Relaxed crystal structures

Ag2BeGeS4 (I-4), relaxed in r2SCANh:
{"group": "I-4", "cell": {"a": 5.672, "c": 9.811}, "sites": [["Ag", "2a", 0, 0, 0], ["Ag", "2c", 0, 0.5, 0.25], ["Be", "2b", 0, 0, 0.5], ["Ge", "2d", 0, 0.5, 0.75], ["S", "8g", 0.1927, 0.2433, 0.6195]]}

Ag16MgBe7Ge8S32 (I-4), relaxed in r2SCANh:
{"group": "I-4", "cell": {"a": 11.411, "c": 19.688}, "sites": [["Ag", "2a", 0, 0, 0], ["Ag", "2b", 0, 0, 0.5], ["Ag", "4f", 0, 0.5, 0.0011], ["Ag", "8g", 0.003, 0.245, 0.1205], ["Ag", "8g", 0.0027, 0.2509, 0.6269], ["Ag", "8g", 0.2445, 0.7446, 0.7537], ["Mg", "2c", 0, 0.5, 0.25], ["Be", "2d", 0, 0.5, 0.75], ["Be", "4e", 0, 0, 0.2493], ["Be", "8g", 0.2465, 0.7498, 0.4988], ["Ge", "8g", 0.0001, 0.7485, 0.8763], ["Ge", "8g", 0.0057, 0.2432, 0.3775], ["S", "8g", 0.0936, 0.8782, 0.3095], ["S", "8g", 0.0947, 0.3791, 0.8103], ["S", "8g", 0.095, 0.8779, 0.8115], ["S", "8g", 0.112, 0.3655, 0.317], ["S", "8g", 0.1244, 0.6562, 0.439], ["S", "8g", 0.1268, 0.1573, 0.9425], ["S", "8g", 0.1293, 0.6532, 0.9409], ["S", "8g", 0.1318, 0.1469, 0.4425]]}

Ag16CdBe7Ge8S32 (I-4), relaxed in r2SCANh:
{"group": "I-4", "cell": {"a": 11.419, "c": 19.744}, "sites": [["Ag", "2a", 0, 0, 0], ["Ag", "2b", 0, 0, 0.5], ["Ag", "4f", 0, 0.5, 0.0013], ["Ag", "8g", 0.0041, 0.2501, 0.6278], ["Ag", "8g", 0.005, 0.2411, 0.118], ["Ag", "8g", 0.2427, 0.7437, 0.7546], ["Cd", "2c", 0, 0.5, 0.25], ["Be", "2d", 0, 0.5, 0.75], ["Be", "4e", 0, 0, 0.249], ["Be", "8g", 0.2451, 0.75, 0.4984], ["Ge", "8g", 0.0001, 0.7474, 0.8767], ["Ge", "8g", 0.0076, 0.2424, 0.3777], ["S", "8g", 0.0923, 0.8771, 0.309], ["S", "8g", 0.0942, 0.8773, 0.812], ["S", "8g", 0.0946, 0.3797, 0.8105], ["S", "8g", 0.1186, 0.3633, 0.3198], ["S", "8g", 0.1232, 0.6567, 0.4386], ["S", "8g", 0.1259, 0.1591, 0.9435], ["S", "8g", 0.13, 0.6527, 0.941], ["S", "8g", 0.1326, 0.1451, 0.4427]]}

Ag16Be7Ge8VS32 (I-4), relaxed in r2SCANh:
{"group": "I-4", "cell": {"a": 11.38, "c": 19.758}, "sites": [["Ag", "2a", 0, 0, 0], ["Ag", "2b", 0, 0, 0.5], ["Ag", "4f", 0, 0.5, 0.5006], ["Ag", "8g", 0.0007, 0.25, 0.6233], ["Ag", "8g", 0.002, 0.2523, 0.1258], ["Ag", "8g", 0.2443, 0.2538, 0.2467], ["Be", "2c", 0, 0.5, 0.25], ["Be", "4e", 0, 0, 0.2498], ["Be", "8g", 0.2484, 0.7486, 0.9991], ["Ge", "8g", 0.0002, 0.7503, 0.3756], ["Ge", "8g", 0.004, 0.2438, 0.878], ["V", "2d", 0, 0.5, 0.75], ["S", "8g", 0.0948, 0.3785, 0.3102], ["S", "8g", 0.0949, 0.8793, 0.8105], ["S", "8g", 0.0959, 0.8787, 0.3106], ["S", "8g", 0.1055, 0.3682, 0.8128], ["S", "8g", 0.1263, 0.6548, 0.9395], ["S", "8g", 0.1279, 0.1546, 0.4409], ["S", "8g", 0.1282, 0.6546, 0.4408], ["S", "8g", 0.1323, 0.1484, 0.9427]]}

Ag16Be7Ge8VS32 (C2), relaxed in r2SCANh:
{"group": "C2", "cell": {"a": 16.086, "b": 19.627, "c": 11.369, "beta": 134.56}, "sites": [["Ag", "2a", 0, 0, 0], ["Ag", "2a", 0, 0.4936, 0], ["Ag", "2b", 0, 0.0017, 0.5], ["Ag", "2b", 0, 0.4972, 0.5], ["Ag", "4c", 0.0007, 0.1229, 0.2554], ["Ag", "4c", 0.0019, 0.6238, 0.2534], ["Ag", "4c", 0.2361, 0.758, 0.9711], ["Ag", "4c", 0.2482, 0.7484, 0.4998], ["Ag", "4c", 0.2475, 0.8712, 0.7505], ["Ag", "4c", 0.2489, 0.8765, 0.2509], ["Be", "2a", 0, 0.2474, 0], ["Be", "2a", 0, 0.75, 0], ["Be", "2b", 0, 0.7484, 0.5], ["Be", "4c", 0.2474, 0.4977, 0.9965], ["Be", "4c", 0.2497, 0.0002, 0.503], ["Ge", "4c", 0.0006, 0.8759, 0.2514], ["Ge", "4c", 0.0037, 0.3748, 0.25], ["Ge", "4c", 0.2388, 0.6219, 0.2317], ["Ge", "4c", 0.2498, 0.1227, 0.2507], ["V", "2b", 0, 0.2359, 0.5], ["S", "4c", 0.0936, 0.3086, 0.9728], ["S", "4c", 0.0945, 0.8088, 0.472], ["S", "4c", 0.0947, 0.8123, 0.9741], ["S", "4c", 0.1018, 0.3119, 0.4747], ["S", "4c", 0.1195, 0.6875, 0.7127], ["S", "4c", 0.1195, 0.6897, 0.2147], ["S", "4c", 0.1214, 0.1878, 0.2182], ["S", "4c", 0.1264, 0.4379, 0.7814], ["S", "4c", 0.1283, 0.9406, 0.7811], ["S", "4c", 0.1276, 0.9422, 0.2841], ["S", "4c", 0.1326, 0.4393, 0.2827], ["S", "4c", 0.1452, 0.5546, 0.0141], ["S", "4c", 0.1468, 0.1869, 0.7643], ["S", "4c", 0.1542, 0.5579, 0.5255], ["S", "4c", 0.1556, 0.058, 0.0272], ["S", "4c", 0.1576, 0.0615, 0.5348]]}

Ag16CuBe7Ge8S32 (I-4), relaxed in r2SCAN:
{"group": "I-4", "cell": {"a": 11.355, "c": 19.741}, "sites": [["Ag", "2a", 0, 0, 0], ["Ag", "2b", 0, 0, 0.5], ["Ag", "4f", 0, 0.5, 0.0025], ["Ag", "8g", 0.0012, 0.2503, 0.6261], ["Ag", "8g", 0.0016, 0.7501, 0.122], ["Ag", "8g", 0.2447, 0.748, 0.7508], ["Cu", "2c", 0, 0.5, 0.25], ["Be", "2d", 0, 0.5, 0.75], ["Be", "4e", 0, 0, 0.2489], ["Be", "8g", 0.2475, 0.7502, 0.499], ["Ge", "8g", 0.0007, 0.7491, 0.8759], ["Ge", "8g", 0.0038, 0.2458, 0.375], ["S", "8g", 0.0956, 0.3793, 0.8101], ["S", "8g", 0.0964, 0.8791, 0.3086], ["S", "8g", 0.0974, 0.8795, 0.8118], ["S", "8g", 0.1058, 0.371, 0.3122], ["S", "8g", 0.1264, 0.655, 0.4387], ["S", "8g", 0.1281, 0.1553, 0.9418], ["S", "8g", 0.1291, 0.6518, 0.9411], ["S", "8g", 0.1304, 0.1488, 0.4416]]}

Ag16Be7PdGe8S32 (C2), relaxed in r2SCAN:
{"group": "C2", "cell": {"a": 16.028, "b": 19.734, "c": 11.293, "beta": 134.36}, "sites": [["Ag", "2a", 0, 0, 0], ["Ag", "2a", 0, 0.4891, 0], ["Ag", "2b", 0, 0.0018, 0.5], ["Ag", "2b", 0, 0.4946, 0.5], ["Ag", "4c", 0.0015, 0.1225, 0.2662], ["Ag", "4c", 0.0017, 0.6212, 0.2538], ["Ag", "4c", 0.2335, 0.7566, 0.9678], ["Ag", "4c", 0.2483, 0.8686, 0.7527], ["Ag", "4c", 0.2495, 0.7472, 0.5008], ["Ag", "4c", 0.2487, 0.8743, 0.2542], ["Be", "2a", 0, 0.2441, 0], ["Be", "2a", 0, 0.7481, 0], ["Be", "2b", 0, 0.7464, 0.5], ["Be", "4c", 0.2476, 0.4955, 0.9965], ["Be", "4c", 0.249, 0.4976, 0.4963], ["Pd", "2b", 0, 0.2271, 0.5], ["Ge", "4c", 0.0006, 0.8742, 0.2516], ["Ge", "4c", 0.0027, 0.3712, 0.2514], ["Ge", "4c", 0.2373, 0.6201, 0.23], ["Ge", "4c", 0.2491, 0.1207, 0.2499], ["S", "4c", 0.0945, 0.3053, 0.9734], ["S", "4c", 0.0954, 0.811, 0.9758], ["S", "4c", 0.0956, 0.8068, 0.4735], ["S", "4c", 0.1011, 0.3081, 0.4775], ["S", "4c", 0.1185, 0.688, 0.2156], ["S", "4c", 0.1189, 0.6854, 0.7126], ["S", "4c", 0.1201, 0.185, 0.2193], ["S", "4c", 0.128, 0.4351, 0.7812], ["S", "4c", 0.1283, 0.939, 0.7796], ["S", "4c", 0.1276, 0.9408, 0.2828], ["S", "4c", 0.1325, 0.4355, 0.2835], ["S", "4c", 0.143, 0.5518, 0.0117], ["S", "4c", 0.1507, 0.1858, 0.7698], ["S", "4c", 0.1531, 0.5554, 0.5248], ["S", "4c", 0.1537, 0.0571, 0.0228], ["S", "4c", 0.1594, 0.0585, 0.5366]]}

Ag16Be7NiGe8S32 (C2), relaxed in r2SCANh:
{"group": "C2", "cell": {"a": 16.083, "b": 19.577, "c": 11.365, "beta": 134.69}, "sites": [["Ag", "2a", 0, 0, 0], ["Ag", "2a", 0, 0.495, 0], ["Ag", "2b", 0, 0.4939, 0.5], ["Ag", "2b", 0, 0.9973, 0.5], ["Ag", "4c", 0.0008, 0.3726, 0.2534], ["Ag", "4c", 0.0013, 0.8711, 0.2521], ["Ag", "4c", 0.2405, 0.741, 0.9816], ["Ag", "4c", 0.249, 0.619, 0.2509], ["Ag", "4c", 0.2488, 0.6229, 0.7509], ["Ag", "4c", 0.2494, 0.746, 0.5002], ["Be", "2a", 0, 0.2473, 0], ["Be", "2a", 0, 0.7452, 0], ["Be", "2b", 0, 0.7463, 0.5], ["Be", "4c", 0.2482, 0.9969, 0.9978], ["Be", "4c", 0.2498, 0.9955, 0.4978], ["Ni", "2b", 0, 0.2553, 0.5], ["Ge", "4c", 0.0002, 0.6198, 0.2509], ["Ge", "4c", 0.002, 0.1211, 0.2505], ["Ge", "4c", 0.2429, 0.8722, 0.2386], ["Ge", "4c", 0.25, 0.3718, 0.2507], ["S", "4c", 0.0947, 0.1867, 0.9732], ["S", "4c", 0.0953, 0.6838, 0.9745], ["S", "4c", 0.0951, 0.6862, 0.4729], ["S", "4c", 0.0997, 0.1843, 0.4758], ["S", "4c", 0.1204, 0.8052, 0.2161], ["S", "4c", 0.1201, 0.8069, 0.7143], ["S", "4c", 0.1215, 0.3067, 0.2183], ["S", "4c", 0.1273, 0.0567, 0.7818], ["S", "4c", 0.1276, 0.5537, 0.2833], ["S", "4c", 0.1284, 0.5548, 0.7813], ["S", "4c", 0.1306, 0.0563, 0.2827], ["S", "4c", 0.1374, 0.3071, 0.7469], ["S", "4c", 0.1481, 0.9389, 0.0183], ["S", "4c", 0.1539, 0.937, 0.5253], ["S", "4c", 0.1553, 0.4367, 0.0267], ["S", "4c", 0.1567, 0.4348, 0.5319]]}

Ag16Be7NiGe8S32 (C2), relaxed in r2SCAN:
{"group": "C2", "cell": {"a": 16.025, "b": 19.728, "c": 11.322, "beta": 134.69}, "sites": [["Ag", "2a", 0, 0, 0], ["Ag", "2a", 0, 0.4947, 0], ["Ag", "2b", 0, 0.4936, 0.5], ["Ag", "2b", 0, 0.9973, 0.5], ["Ag", "4c", 0.0005, 0.3723, 0.2538], ["Ag", "4c", 0.0013, 0.8711, 0.2519], ["Ag", "4c", 0.2407, 0.7415, 0.9828], ["Ag", "4c", 0.2495, 0.6192, 0.2522], ["Ag", "4c", 0.2489, 0.6226, 0.7509], ["Ag", "4c", 0.2499, 0.2454, 0.4998], ["Be", "2a", 0, 0.2471, 0], ["Be", "2a", 0, 0.7452, 0], ["Be", "2b", 0, 0.7461, 0.5], ["Be", "4c", 0.2484, 0.9967, 0.998], ["Be", "4c", 0.2497, 0.9955, 0.4979], ["Ni", "2b", 0, 0.2554, 0.5], ["Ge", "4c", 0.0001, 0.6197, 0.2507], ["Ge", "4c", 0.0016, 0.1212, 0.2505], ["Ge", "4c", 0.2433, 0.8721, 0.2392], ["Ge", "4c", 0.25, 0.3715, 0.2507], ["S", "4c", 0.096, 0.1868, 0.9749], ["S", "4c", 0.0964, 0.6838, 0.9762], ["S", "4c", 0.0962, 0.6862, 0.4743], ["S", "4c", 0.0991, 0.1848, 0.4767], ["S", "4c", 0.1202, 0.805, 0.2169], ["S", "4c", 0.1196, 0.8066, 0.7148], ["S", "4c", 0.121, 0.3065, 0.219], ["S", "4c", 0.1281, 0.0566, 0.7816], ["S", "4c", 0.128, 0.5536, 0.2824], ["S", "4c", 0.1287, 0.5547, 0.7807], ["S", "4c", 0.1309, 0.0563, 0.2825], ["S", "4c", 0.136, 0.3068, 0.7454], ["S", "4c", 0.1474, 0.9387, 0.0173], ["S", "4c", 0.1529, 0.9369, 0.5241], ["S", "4c", 0.1541, 0.4363, 0.0249], ["S", "4c", 0.1559, 0.4349, 0.5303]]}

Ag16Be7CrGe8S32 (I-4), relaxed in r2SCANh:
{"group": "I-4", "cell": {"a": 11.445, "c": 19.51}, "sites": [["Ag", "2a", 0, 0, 0], ["Ag", "2b", 0, 0, 0.5], ["Ag", "4f", 0, 0.5, 0.5036], ["Ag", "8g", 0.0019, 0.2529, 0.6228], ["Ag", "8g", 0.0027, 0.7483, 0.1262], ["Ag", "8g", 0.2388, 0.2606, 0.256], ["Be", "2c", 0, 0.5, 0.25], ["Be", "4e", 0, 0, 0.2523], ["Be", "8g", 0.2464, 0.2501, 0.9985], ["Cr", "2d", 0, 0.5, 0.75], ["Ge", "8g", 0.0001, 0.2506, 0.3772], ["Ge", "8g", 0.0058, 0.7578, 0.8751], ["S", "8g", 0.0932, 0.6204, 0.3111], ["S", "8g", 0.0945, 0.1195, 0.8087], ["S", "8g", 0.0957, 0.1207, 0.3134], ["S", "8g", 0.1115, 0.6396, 0.8104], ["S", "8g", 0.1241, 0.3431, 0.9372], ["S", "8g", 0.1285, 0.347, 0.4419], ["S", "8g", 0.1284, 0.8433, 0.4426], ["S", "8g", 0.1314, 0.8522, 0.942]]}

Ag16ZnBe7Ge8S32 (I-4), relaxed in r2SCANh:
{"group": "I-4", "cell": {"a": 11.404, "c": 19.624}, "sites": [["Ag", "2a", 0, 0, 0], ["Ag", "2b", 0, 0, 0.5], ["Ag", "4f", 0, 0.5, 0.0007], ["Ag", "8g", 0.0021, 0.2502, 0.6263], ["Ag", "8g", 0.0029, 0.2456, 0.1213], ["Ag", "8g", 0.2459, 0.7467, 0.7523], ["Zn", "2c", 0, 0.5, 0.25], ["Be", "2d", 0, 0.5, 0.75], ["Be", "4e", 0, 0, 0.2495], ["Be", "8g", 0.2476, 0.75, 0.4992], ["Ge", "8g", 0.0001, 0.7488, 0.8759], ["Ge", "8g", 0.0037, 0.2457, 0.3766], ["S", "8g", 0.0944, 0.8779, 0.3094], ["S", "8g", 0.0953, 0.379, 0.8102], ["S", "8g", 0.0951, 0.8778, 0.8109], ["S", "8g", 0.1076, 0.3704, 0.3151], ["S", "8g", 0.1257, 0.6555, 0.4396], ["S", "8g", 0.1272, 0.1564, 0.9419], ["S", "8g", 0.129, 0.6532, 0.9407], ["S", "8g", 0.1305, 0.1493, 0.4416]]}

Ag16Be7MnGe8S32 (I-4), relaxed in r2SCANh:
{"group": "I-4", "cell": {"a": 11.39, "c": 19.779}, "sites": [["Ag", "2a", 0, 0, 0], ["Ag", "2b", 0, 0, 0.5], ["Ag", "4f", 0, 0.5, 0.5009], ["Ag", "8g", 0.0031, 0.2457, 0.6209], ["Ag", "8g", 0.0027, 0.2507, 0.1265], ["Ag", "8g", 0.2446, 0.7447, 0.2531], ["Be", "2c", 0, 0.5, 0.25], ["Be", "4e", 0, 0, 0.2505], ["Be", "8g", 0.2466, 0.7497, 0.999], ["Mn", "2d", 0, 0.5, 0.75], ["Ge", "8g", 0.0001, 0.7487, 0.3762], ["Ge", "8g", 0.0053, 0.2436, 0.8773], ["S", "8g", 0.0941, 0.8779, 0.8097], ["S", "8g", 0.095, 0.379, 0.3106], ["S", "8g", 0.0953, 0.8778, 0.3115], ["S", "8g", 0.1109, 0.3663, 0.8166], ["S", "8g", 0.1245, 0.6558, 0.939], ["S", "8g", 0.127, 0.1567, 0.442], ["S", "8g", 0.129, 0.6532, 0.4407], ["S", "8g", 0.1315, 0.1471, 0.9422]]}
